Relaxed structures: Cmcm AgCuS(110) on Fd-3m C(100)

2 cells of AgCuS(110) on 10 of C(100), with [1-10] along [01-2]; the film is strained by +2.2% and −1.9% in the plane and −0.7% along its normal. The learned potential PET-MAD placed the film on the substrate, for up to three pairs of terminations. DFT then relaxed up to 6 Å on each side of the interface, with the rest of the substrate held and the rest of the film rigid, and the same atoms of each slab alone.

The strained slab of Cmcm AgCuS(110) alone (28 Ag, 28 Cu and 28 S atoms), relaxed in r2SCAN+rVV10:
84
Lattice="2.5165 7.5494 0 -7.5494 2.5165 0 0 0 35.84" pbc="T T F"
S -6.845 4.144 6.685
Cu -4.949 9.59 6.829
S -5.793 7.598 6.855
Cu -4.998 5.486 7.417
Ag -1.551 1.549 7.599
Ag -5.077 2.723 7.726
S -2.875 4.719 7.778
Ag -3.311 7.495 7.808
Ag -0.409 4.38 8.083
S -1.131 8.457 8.532
Cu -6.782 4.486 9.023
Cu 1.948 5.844 8.995
Cu -3.075 3.102 9.376
Cu -2.37 5.686 9.662
S -7.455 2.568 10.241
S -6.15 6.337 10.232
Ag 0.202 7.249 10.64
Ag -3.437 8.248 10.831
Ag -0.906 3.346 10.906
Ag -4.783 4.447 11.011
S -3.2 2.693 11.65
S -1.942 6.468 11.65
Cu -7.441 2.543 12.479
Cu -6.183 6.318 12.479
Cu -2.573 4.564 12.76
Cu -1.315 8.339 12.76
S -6.815 4.416 13.589
S -5.557 8.191 13.589
Ag -1.54 1.368 14.307
Ag -5.317 2.63 14.306
Ag -0.281 5.143 14.307
Ag -4.059 6.404 14.306
S -2.558 4.621 15.022
S -1.299 8.396 15.022
Cu -6.798 4.471 15.851
Cu -5.54 8.245 15.851
Cu -3.189 2.717 16.132
Cu -1.931 6.492 16.132
S -7.431 2.569 16.96
S -6.173 6.343 16.96
Ag -0.897 3.296 17.679
Ag -4.674 4.557 17.677
Ag 0.361 7.07 17.679
Ag -3.416 8.332 17.677
S -3.173 2.774 18.394
S -1.915 6.549 18.394
Cu -7.414 2.624 19.222
Cu -6.156 6.398 19.222
Cu -2.546 4.644 19.503
Cu -1.288 8.419 19.503
S -6.788 4.496 20.332
S -5.53 8.271 20.332
Ag -5.29 2.71 21.049
Ag -4.032 6.485 21.049
Ag -1.513 1.449 21.05
Ag -0.254 5.223 21.05
S -2.531 4.702 21.765
S -1.273 8.476 21.765
Cu -6.772 4.551 22.594
Cu -5.513 8.326 22.594
Cu -3.162 2.797 22.875
Cu -1.904 6.572 22.875
S -7.404 2.649 23.704
S -6.146 6.424 23.704
Ag -0.862 3.297 24.456
Ag -4.7 4.577 24.458
Ag 0.396 7.072 24.456
Ag -3.442 8.352 24.458
S -3.164 2.792 25.147
S -1.906 6.566 25.147
Cu -7.393 2.682 25.949
Cu -6.135 6.456 25.949
Cu -2.54 4.652 26.238
Cu -1.282 8.426 26.238
S -6.771 4.561 27.101
S -5.513 8.336 27.101
Ag -1.449 1.359 27.72
Ag -5.386 2.689 27.715
Ag -0.191 5.134 27.72
Ag -4.128 6.463 27.715
S -2.483 4.853 28.553
S -1.224 8.628 28.553
Cu -3.093 2.963 29.175
Cu -1.834 6.738 29.175
